Relaxed structures from a DFT study of a neutral Sn atom on Si's site in H-covered Si(110)

They can include metastable forms, forms that only their symmetry keeps from distorting, and reference structures, such as a clean host or a free molecule. Many lattices were held, and may come from another functional. Learned potentials proposed many of the starting structures, and made any amorphous part.

A slab (24 H, 107 Si and 1 Sn atoms), relaxed in r2SCAN+rVV10 with the first 24 atoms held:
132
Lattice="11.5311 0 0 0 10.8716 0 0 0 30" pbc="T T F"
H 0 0.499 6
H 3.844 0.499 6
H 7.687 0.499 6
H 1.922 3.578 6
H 5.766 3.578 6
H 9.609 3.578 6
H 0 5.934 6
H 3.844 5.934 6
H 7.687 5.934 6
H 1.922 9.014 6
H 5.766 9.014 6
H 9.609 9.014 6
Si 0 1.359 7.217
Si 3.844 1.359 7.217
Si 7.687 1.359 7.217
Si 1.922 2.718 7.217
Si 5.766 2.718 7.217
Si 9.609 2.718 7.217
Si 0 6.795 7.217
Si 3.844 6.795 7.217
Si 7.687 6.795 7.217
Si 1.922 8.154 7.217
Si 5.766 8.154 7.217
Si 9.609 8.154 7.217
Si 1.922 4.078 9.128
Si 5.765 4.077 9.129
Si 9.609 4.078 9.128
Si 0 5.435 9.128
Si 3.844 5.434 9.128
Si 7.687 5.434 9.128
Si 1.922 9.514 9.128
Si 5.765 9.513 9.128
Si 9.609 9.514 9.128
Si 0 10.87 9.128
Si 3.844 10.87 9.129
Si 7.687 10.87 9.129
Si 0 1.359 11.045
Si 3.844 1.359 11.047
Si 7.687 1.359 11.047
Si 1.922 2.717 11.044
Si 5.765 2.717 11.047
Si 9.609 2.717 11.044
Si 0 6.795 11.045
Si 3.844 6.795 11.044
Si 7.687 6.795 11.044
Si 1.921 8.152 11.043
Si 5.765 8.153 11.046
Si 9.609 8.152 11.043
Si 1.922 4.077 12.964
Si 5.765 4.076 12.967
Si 9.608 4.077 12.963
Si 0 5.435 12.965
Si 3.844 5.436 12.963
Si 7.687 5.436 12.964
Si 1.922 9.511 12.963
Si 5.765 9.512 12.965
Si 9.609 9.511 12.963
Si -0.001 10.87 12.964
Si 3.844 10.87 12.967
Si 7.687 10.87 12.967
Si 0 1.361 14.881
Si 3.845 1.357 14.889
Si 7.686 1.357 14.888
Si 1.924 2.715 14.882
Si 5.765 2.716 14.888
Si 9.607 2.715 14.881
Si 0 6.793 14.885
Si 3.845 6.793 14.884
Si 7.686 6.793 14.884
Si 1.922 8.152 14.882
Si 5.765 8.154 14.887
Si 9.608 8.152 14.883
Si 0 0.002 16.798
Si 3.845 0.001 16.814
Si 7.687 0.001 16.814
Si 1.925 4.071 16.802
Si 5.766 4.069 16.813
Si 9.607 4.071 16.802
Si 0.001 5.424 16.798
Si 3.846 5.432 16.803
Si 7.686 5.432 16.803
Si 1.92 9.515 16.8
Si 5.766 9.514 16.808
Si 9.611 9.515 16.8
Si 0 1.355 18.721
Si 3.845 1.358 18.741
Si 7.687 1.358 18.741
Si 1.922 2.713 18.724
Si 5.766 2.719 18.745
Si 9.61 2.713 18.723
Si 0 6.776 18.716
Si 3.839 6.801 18.714
Si 7.692 6.801 18.714
Si 1.912 8.144 18.708
Si 9.619 8.144 18.708
Si 5.766 8.156 18.728
Si 1.928 4.07 20.641
Si 5.766 4.123 20.633
Si 9.605 4.071 20.641
Si 0.001 5.422 20.64
Si 3.836 5.452 20.634
Si 7.697 5.451 20.634
Si 1.914 9.491 20.628
Si 9.619 9.491 20.628
Si 0.001 10.86 20.633
Si 3.83 10.85 20.649
Si 7.703 10.851 20.649
Si 5.767 9.509 20.654
Si 0.001 1.358 22.539
Si 1.894 2.699 22.547
Si 9.64 2.7 22.547
Si 0.001 6.787 22.548
Si 1.913 8.137 22.546
Si 9.62 8.137 22.546
Si 3.7 1.245 22.617
Si 7.834 1.246 22.616
Si 3.84 6.806 22.552
Si 7.694 6.805 22.552
Si 5.767 8.139 22.561
Sn 5.766 2.711 22.79
H 3.568 0.327 23.787
H 7.966 0.327 23.786
H 0.001 0.494 23.759
H 1.9 3.561 23.769
H 9.634 3.561 23.769
H 0.001 5.916 23.763
H 3.834 5.922 23.758
H 7.7 5.922 23.758
H 1.898 9.013 23.756
H 5.767 9.013 23.774
H 9.634 9.012 23.756
H 5.766 3.717 24.182

A slab (24 H, 107 Si and 1 Sn atoms), relaxed in r2SCAN+rVV10 with the first 24 atoms held:
132
Lattice="11.5311 0 0 0 10.8716 0 0 0 30" pbc="T T F"
H 0 0.499 6
H 3.844 0.499 6
H 7.687 0.499 6
H 1.922 3.578 6
H 5.766 3.578 6
H 9.609 3.578 6
H 0 5.934 6
H 3.844 5.934 6
H 7.687 5.934 6
H 1.922 9.014 6
H 5.766 9.014 6
H 9.609 9.014 6
Si 0 1.359 7.217
Si 3.844 1.359 7.217
Si 7.687 1.359 7.217
Si 1.922 2.718 7.217
Si 5.766 2.718 7.217
Si 9.609 2.718 7.217
Si 0 6.795 7.217
Si 3.844 6.795 7.217
Si 7.687 6.795 7.217
Si 1.922 8.154 7.217
Si 5.766 8.154 7.217
Si 9.609 8.154 7.217
Si 0 -0.001 9.128
Si 1.922 4.078 9.128
Si 5.765 4.078 9.127
Si 9.609 4.078 9.128
Si 0 5.435 9.128
Si 3.843 5.435 9.129
Si 7.687 5.435 9.129
Si 1.921 9.514 9.127
Si 5.765 9.513 9.128
Si 9.609 9.514 9.128
Si 3.844 10.87 9.128
Si 7.687 10.87 9.128
Si 0 1.36 11.045
Si 3.844 1.359 11.044
Si 7.687 1.359 11.045
Si 1.922 2.717 11.045
Si 5.765 2.717 11.042
Si 9.608 2.717 11.045
Si 0 6.795 11.046
Si 3.844 6.797 11.047
Si 7.686 6.797 11.047
Si 1.921 8.154 11.044
Si 5.765 8.155 11.047
Si 9.609 8.154 11.044
Si 0 0.001 12.965
Si 3.843 0.001 12.965
Si 7.687 0.001 12.965
Si 1.924 4.077 12.964
Si 5.765 4.078 12.959
Si 9.606 4.077 12.964
Si 0 5.431 12.962
Si 3.844 5.438 12.968
Si 7.687 5.438 12.968
Si 1.921 9.513 12.964
Si 5.765 9.514 12.967
Si 9.609 9.513 12.964
Si -0.001 1.37 14.879
Si 3.844 1.36 14.886
Si 7.686 1.36 14.886
Si 1.924 2.722 14.886
Si 5.765 2.722 14.878
Si 9.606 2.723 14.886
Si 0 6.788 14.881
Si 3.844 6.796 14.892
Si 7.686 6.796 14.892
Si 1.916 8.149 14.879
Si 9.614 8.149 14.879
Si 5.765 8.155 14.888
Si 0 0.02 16.8
Si 1.922 4.082 16.807
Si 5.765 4.077 16.799
Si 9.608 4.082 16.807
Si 0 5.438 16.807
Si 3.843 5.438 16.817
Si 7.687 5.438 16.817
Si 1.905 9.514 16.792
Si 5.766 9.513 16.809
Si 9.626 9.514 16.792
Si 3.831 10.858 16.797
Si 7.7 10.858 16.797
Si 3.827 1.341 18.712
Si 7.704 1.341 18.712
Si -0.001 1.382 18.723
Si 5.765 2.645 18.655
Si 1.928 2.735 18.733
Si 9.602 2.735 18.733
Si 0 6.791 18.731
Si 3.83 6.816 18.729
Si 7.701 6.816 18.728
Si 1.909 8.168 18.716
Si 5.766 8.156 18.732
Si 9.622 8.168 18.715
Si 0 0.023 20.636
Si 1.911 9.524 20.637
Si 5.766 9.519 20.644
Si 9.621 9.523 20.637
Si 3.84 10.87 20.641
Si 7.692 10.87 20.641
Si 1.907 4.088 20.664
Si 9.625 4.088 20.664
Si 0 5.437 20.659
Si 3.727 5.542 20.692
Si 7.806 5.542 20.692
Sn 5.766 4.033 20.8
Si 3.787 1.267 22.619
Si 7.747 1.266 22.62
Si 0.001 1.38 22.554
Si 1.932 2.709 22.567
Si 9.601 2.709 22.568
Si 0 6.819 22.56
Si 3.806 6.886 22.605
Si 7.726 6.885 22.605
Si 1.885 8.209 22.583
Si 5.766 8.178 22.571
Si 9.647 8.209 22.583
Si 5.767 2.483 22.846
H 3.6 0.315 23.756
H 7.934 0.313 23.757
H 0.001 0.501 23.762
H 1.933 3.572 23.787
H 9.6 3.572 23.788
H 0.001 5.957 23.782
H 3.811 5.986 23.799
H 7.72 5.985 23.799
H 1.807 9.111 23.771
H 5.766 9.078 23.765
H 9.725 9.11 23.772
H 5.767 3.297 24.098

A slab (24 H, 107 Si and 1 Sn atoms), relaxed in r2SCAN+rVV10 with the first 24 atoms held:
132
Lattice="11.5311 0 0 0 10.8716 0 0 0 30" pbc="T T F"
H 0 0.499 6
H 3.844 0.499 6
H 7.687 0.499 6
H 1.922 3.578 6
H 5.766 3.578 6
H 9.609 3.578 6
H 0 5.934 6
H 3.844 5.934 6
H 7.687 5.934 6
H 1.922 9.014 6
H 5.766 9.014 6
H 9.609 9.014 6
Si 0 1.359 7.217
Si 3.844 1.359 7.217
Si 7.687 1.359 7.217
Si 1.922 2.718 7.217
Si 5.766 2.718 7.217
Si 9.609 2.718 7.217
Si 0 6.795 7.217
Si 3.844 6.795 7.217
Si 7.687 6.795 7.217
Si 1.922 8.154 7.217
Si 5.766 8.154 7.217
Si 9.609 8.154 7.217
Si 1.922 4.079 9.128
Si 5.765 4.079 9.123
Si 9.607 4.078 9.129
Si -0.001 5.435 9.129
Si 3.843 5.436 9.129
Si 7.687 5.436 9.129
Si 1.922 9.513 9.128
Si 5.766 9.511 9.13
Si 9.61 9.512 9.129
Si 0 10.87 9.128
Si 3.844 10.869 9.129
Si 7.688 10.869 9.129
Si 0.001 1.365 11.042
Si 3.845 1.357 11.047
Si 7.687 1.357 11.047
Si 1.926 2.716 11.043
Si 5.766 2.716 11.035
Si 9.607 2.716 11.044
Si 0 6.793 11.048
Si 3.843 6.794 11.049
Si 7.688 6.794 11.05
Si 1.921 8.153 11.046
Si 9.61 8.153 11.047
Si 5.766 8.153 11.051
Si 5.767 4.072 12.949
Si 0.001 0.01 12.961
Si 3.844 0.001 12.971
Si 7.689 0.001 12.972
Si 1.925 4.069 12.967
Si 9.607 4.069 12.968
Si 0 5.42 12.96
Si 3.844 5.433 12.97
Si 7.689 5.434 12.97
Si 1.916 9.519 12.963
Si 5.766 9.514 12.971
Si 9.617 9.519 12.963
Si 0 1.352 14.894
Si 3.843 1.356 14.898
Si 7.689 1.356 14.898
Si 1.921 2.713 14.892
Si 5.766 2.718 14.866
Si 9.61 2.713 14.892
Si 0 6.77 14.881
Si 3.83 6.812 14.879
Si 7.703 6.813 14.88
Si 1.902 8.148 14.872
Si 9.631 8.149 14.873
Si 5.766 8.155 14.892
Si 5.766 4.171 16.7
Si 1.926 4.068 16.815
Si 9.605 4.068 16.815
Si 0 5.424 16.816
Si 3.824 5.465 16.8
Si 7.708 5.465 16.8
Si 1.907 9.482 16.804
Si 5.766 9.503 16.821
Si 9.624 9.482 16.806
Si 3.823 10.835 16.799
Si 7.709 10.835 16.8
Si 0.001 10.865 16.818
Si 3.713 1.25 18.747
Si 7.817 1.25 18.748
Si 0 1.358 18.741
Si 1.902 2.713 18.742
Si 9.628 2.713 18.743
Si 0 6.775 18.743
Si 1.919 8.139 18.745
Si 5.766 8.147 18.744
Si 9.612 8.138 18.746
Sn 5.765 2.725 18.783
Si 3.847 6.786 18.752
Si 7.684 6.786 18.753
Si 1.929 4.067 20.67
Si 9.603 4.067 20.671
Si 0.001 5.417 20.665
Si 3.822 5.471 20.711
Si 7.709 5.471 20.712
Si 1.901 9.477 20.684
Si 5.766 9.505 20.663
Si 9.631 9.477 20.686
Si 3.817 10.827 20.687
Si 7.714 10.828 20.688
Si 0 10.863 20.659
Si 5.765 4.179 20.867
Si 0 1.354 22.571
Si 3.838 1.35 22.58
Si 7.693 1.351 22.581
Si 1.921 2.695 22.575
Si 9.611 2.695 22.576
Si 0.001 6.759 22.595
Si 3.824 6.843 22.613
Si 7.708 6.843 22.614
Si 1.886 8.143 22.613
Si 9.647 8.143 22.614
Si 5.766 8.161 22.588
Si 5.765 2.689 22.673
H 0 0.481 23.784
H 3.82 0.472 23.79
H 7.712 0.473 23.791
H 1.92 3.567 23.79
H 9.611 3.567 23.79
H 0.001 5.868 23.795
H 3.844 5.95 23.812
H 7.688 5.949 23.813
H 1.838 9.042 23.806
H 9.694 9.042 23.807
H 5.766 9.058 23.784
H 5.765 3.429 23.972

A slab (24 H, 107 Si and 1 Sn atoms), relaxed in r2SCAN+rVV10 with the first 24 atoms held:
132
Lattice="11.5311 0 0 0 10.8716 0 0 0 30" pbc="T T F"
H 0 0.499 6
H 3.844 0.499 6
H 7.687 0.499 6
H 1.922 3.578 6
H 5.766 3.578 6
H 9.609 3.578 6
H 0 5.934 6
H 3.844 5.934 6
H 7.687 5.934 6
H 1.922 9.014 6
H 5.766 9.014 6
H 9.609 9.014 6
Si 0 1.359 7.217
Si 3.844 1.359 7.217
Si 7.687 1.359 7.217
Si 1.922 2.718 7.217
Si 5.766 2.718 7.217
Si 9.609 2.718 7.217
Si 0 6.795 7.217
Si 3.844 6.795 7.217
Si 7.687 6.795 7.217
Si 1.922 8.154 7.217
Si 5.766 8.154 7.217
Si 9.609 8.154 7.217
Si 0.001 0.001 9.131
Si 3.844 -0.001 9.13
Si 7.689 -0.001 9.13
Si 1.924 4.078 9.128
Si 5.766 4.08 9.118
Si 9.607 4.078 9.128
Si 0 5.429 9.125
Si 3.844 5.437 9.129
Si 7.687 5.437 9.129
Si 1.922 9.513 9.129
Si 5.766 9.513 9.131
Si 9.611 9.513 9.13
Si 0.001 1.371 11.043
Si 3.844 1.36 11.049
Si 7.689 1.36 11.048
Si 1.925 2.723 11.048
Si 5.767 2.72 11.026
Si 9.608 2.723 11.048
Si 0.001 6.784 11.043
Si 1.915 8.146 11.042
Si 9.617 8.146 11.043
Si 3.844 6.794 11.051
Si 7.689 6.794 11.051
Si 5.766 8.152 11.051
Si 5.767 4.078 12.937
Si 0.001 0.021 12.963
Si 1.921 4.079 12.973
Si 9.612 4.078 12.973
Si 0.001 5.439 12.975
Si 3.842 5.438 12.976
Si 7.691 5.438 12.977
Si 1.903 9.514 12.953
Si 5.767 9.509 12.973
Si 9.631 9.514 12.954
Si 3.83 10.851 12.957
Si 7.704 10.851 12.957
Si 5.766 2.622 14.764
Si 3.824 1.328 14.876
Si 7.709 1.328 14.876
Si 0.001 1.367 14.9
Si 1.926 2.725 14.897
Si 9.607 2.725 14.898
Si 0.002 6.799 14.899
Si 3.823 6.83 14.879
Si 7.711 6.83 14.88
Si 1.908 8.182 14.886
Si 5.767 8.16 14.902
Si 9.627 8.182 14.887
Si 0.002 0.013 16.829
Si 3.847 0.005 16.828
Si 7.687 0.005 16.828
Si 1.901 4.081 16.826
Sn 5.767 4.073 16.838
Si 9.633 4.081 16.826
Si 0.002 5.44 16.825
Si 3.714 5.544 16.828
Si 7.82 5.544 16.828
Si 1.921 9.521 16.829
Si 5.767 9.516 16.826
Si 9.613 9.521 16.83
Si 3.825 1.327 18.781
Si 7.709 1.327 18.782
Si 0.002 1.367 18.756
Si 1.927 2.723 18.753
Si 9.606 2.723 18.753
Si 0.001 6.801 18.751
Si 3.823 6.833 18.773
Si 7.711 6.833 18.774
Si 1.907 8.185 18.774
Si 5.767 8.163 18.751
Si 9.627 8.185 18.775
Si 5.767 2.62 18.911
Si 0.002 0.028 20.696
Si 1.924 4.082 20.671
Si 5.768 4.077 20.743
Si 9.61 4.081 20.671
Si 0.001 5.437 20.667
Si 3.845 5.438 20.672
Si 7.69 5.439 20.673
Si 1.9 9.516 20.709
Si 5.767 9.512 20.679
Si 9.634 9.516 20.709
Si 3.828 10.853 20.7
Si 7.705 10.852 20.701
Si 0.001 1.4 22.6
Si 3.841 1.37 22.599
Si 7.693 1.369 22.6
Si 1.93 2.727 22.589
Si 5.768 2.709 22.648
Si 9.604 2.727 22.589
Si 0.002 6.776 22.596
Si 3.844 6.801 22.585
Si 7.691 6.802 22.586
Si 1.912 8.128 22.602
Si 5.768 8.141 22.584
Si 9.623 8.129 22.603
H 0.001 0.522 23.81
H 3.819 0.5 23.814
H 7.716 0.498 23.815
H 1.941 3.61 23.795
H 9.591 3.61 23.795
H 0.001 5.887 23.797
H 3.852 5.922 23.794
H 7.684 5.923 23.795
H 1.911 8.992 23.821
H 5.767 9.015 23.797
H 9.623 8.994 23.822
H 5.767 3.527 23.899

A slab (24 H, 107 Si and 1 Sn atoms), relaxed in r2SCAN+rVV10 with the first 24 atoms held:
132
Lattice="11.5311 0 0 0 10.8716 0 0 0 30" pbc="T T F"
H 0 0.499 6
H 3.844 0.499 6
H 7.687 0.499 6
H 1.922 3.578 6
H 5.766 3.578 6
H 9.609 3.578 6
H 0 5.934 6
H 3.844 5.934 6
H 7.687 5.934 6
H 1.922 9.014 6
H 5.766 9.014 6
H 9.609 9.014 6
Si 0 1.359 7.217
Si 3.844 1.359 7.217
Si 7.687 1.359 7.217
Si 1.922 2.718 7.217
Si 5.766 2.718 7.217
Si 9.609 2.718 7.217
Si 0 6.795 7.217
Si 3.844 6.795 7.217
Si 7.687 6.795 7.217
Si 1.922 8.154 7.217
Si 5.766 8.154 7.217
Si 9.609 8.154 7.217
Si 0.001 0.016 9.131
Si 1.92 4.078 9.132
Si 5.766 4.082 9.109
Si 9.611 4.078 9.133
Si 0 5.439 9.136
Si 3.839 5.438 9.136
Si 7.692 5.438 9.136
Si 1.905 9.516 9.121
Si 5.766 9.511 9.133
Si 9.627 9.517 9.121
Si 3.83 10.853 9.12
Si 7.702 10.853 9.12
Si 5.766 2.623 10.93
Si 3.824 1.33 11.036
Si 7.707 1.33 11.036
Si 3.822 6.829 11.039
Si 7.71 6.829 11.039
Si 1.906 8.179 11.047
Si 9.626 8.179 11.048
Si 0 1.369 11.061
Si 1.925 2.725 11.057
Si 9.606 2.726 11.057
Si 0.001 6.796 11.061
Si 5.766 8.159 11.06
Si 0.001 0.013 12.988
Si 3.846 0.004 12.986
Si 7.687 0.004 12.986
Si 1.9 4.079 12.987
Sn 5.765 4.075 13
Si 9.631 4.08 12.988
Si 0 5.437 12.988
Si 3.712 5.543 12.988
Si 7.819 5.544 12.988
Si 1.919 9.52 12.989
Si 5.766 9.514 12.985
Si 9.613 9.52 12.989
Si 3.823 1.326 14.94
Si 7.709 1.326 14.94
Si 0 1.366 14.917
Si 1.926 2.724 14.917
Si 9.606 2.724 14.917
Si 0 6.799 14.916
Si 3.821 6.831 14.936
Si 7.712 6.831 14.937
Si 1.906 8.183 14.933
Si 5.766 8.159 14.911
Si 9.627 8.184 14.934
Si 5.766 2.617 15.067
Si 1.921 4.079 16.842
Si 9.611 4.078 16.842
Si 0.001 5.439 16.839
Si 3.842 5.437 16.839
Si 7.691 5.437 16.839
Si 5.766 9.508 16.841
Si 0 0.022 16.855
Si 5.766 4.077 16.892
Si 1.901 9.515 16.867
Si 9.63 9.515 16.868
Si 3.829 10.851 16.861
Si 7.702 10.852 16.861
Si 0.001 1.373 18.775
Si 3.844 1.361 18.77
Si 7.687 1.36 18.771
Si 1.925 2.724 18.768
Si 5.766 2.723 18.807
Si 9.606 2.724 18.769
Si 0.001 6.78 18.774
Si 3.844 6.791 18.766
Si 7.688 6.791 18.766
Si 1.915 8.144 18.776
Si 5.766 8.149 18.761
Si 9.617 8.144 18.776
Si 0.001 0 20.686
Si 1.926 4.075 20.692
Si 5.766 4.078 20.723
Si 9.606 4.075 20.692
Si 0 5.426 20.693
Si 3.844 5.437 20.693
Si 7.687 5.437 20.693
Si 1.921 9.51 20.69
Si 5.766 9.511 20.68
Si 9.611 9.511 20.69
Si 3.843 10.869 20.687
Si 7.689 10.869 20.688
Si 0.001 1.364 22.597
Si 3.846 1.36 22.602
Si 7.688 1.36 22.602
Si 1.925 2.702 22.597
Si 5.767 2.703 22.624
Si 9.608 2.702 22.598
Si 0 6.8 22.598
Si 3.844 6.809 22.598
Si 7.687 6.809 22.598
Si 1.919 8.145 22.6
Si 5.766 8.149 22.593
Si 9.612 8.145 22.6
H 0.001 0.491 23.811
H 3.839 0.483 23.812
H 7.695 0.483 23.813
H 1.924 3.574 23.812
H 9.608 3.574 23.812
H 0 5.931 23.814
H 3.848 5.936 23.812
H 7.684 5.936 23.812
H 1.914 9.016 23.815
H 5.766 9.027 23.803
H 9.615 9.016 23.815
H 5.767 3.553 23.853
